Relaxed point defects in Sc6V24C25 (P1)

Each is one defect in a periodic cell, named by the atoms that it adds and removes. Nearby atoms may have rearranged, and its site needn't be the most stable one. Unless it was free, the lattice is the bulk crystal's, which may come from another functional.

One interstitial H atom (C25HSc6V24), relaxed in r2SCAN with the lattice free:
56
Lattice="7.9703 -0.0063 -0.0019 2.9592 7.4105 0.001 1.893 1.1571 9.6836" pbc="T T T"
Sc 7.935 0.014 0.006
V 4.714 4.779 0.177
C 6.254 6.043 0.532
C 1.807 1.168 0.596
V 3.332 2.469 0.943
V 9.874 4.88 1.059
Sc 8.011 7.277 1.067
C 6.862 1.19 1.504
C 5.183 3.458 1.513
C 3.543 5.868 1.495
V 5.078 6.974 1.926
V 8.73 2.066 2.071
V 6.817 4.779 2.097
C 2.333 3.367 2.462
C 8.571 5.727 2.504
V 4.105 4.353 2.896
V 5.928 2.18 2.953
Sc 10.338 6.984 2.983
C 1.244 0.789 3.441
C 7.507 3.2 3.373
C 5.77 5.753 3.417
V 9.047 4.267 3.834
V 2.81 2.097 4.008
V 7.639 6.749 4.031
C 6.238 0.717 4.435
C 4.532 3.088 4.4
V 8.078 1.707 4.799
Sc 6.313 4.27 4.943
V 4.838 6.888 4.87
C 9.707 3.028 5.346
C 8.187 5.496 5.346
C 6.374 7.996 5.29
V 4.969 1.628 5.756
V 9.729 6.859 5.949
V 3.562 4.05 5.963
C 11.496 7.836 6.306
C 5.096 5.352 6.36
V 2.158 1.693 6.741
V 8.793 4.21 6.788
Sc 6.9 6.545 6.874
C 10.325 5.286 7.221
C 4.091 2.741 7.281
C 8.721 7.786 7.322
V 3.919 6.327 7.668
V 7.54 1.329 7.878
V 5.721 4.098 7.896
H 5.604 7.659 8.014
C 9.096 2.628 8.171
C 7.552 5.038 8.3
V 9.144 6.376 8.684
V 4.816 1.503 8.763
Sc 2.917 3.812 8.808
C 6.375 2.544 9.17
C 10.965 7.34 9.188
C 4.758 5.023 9.268
V 7.973 3.523 9.621
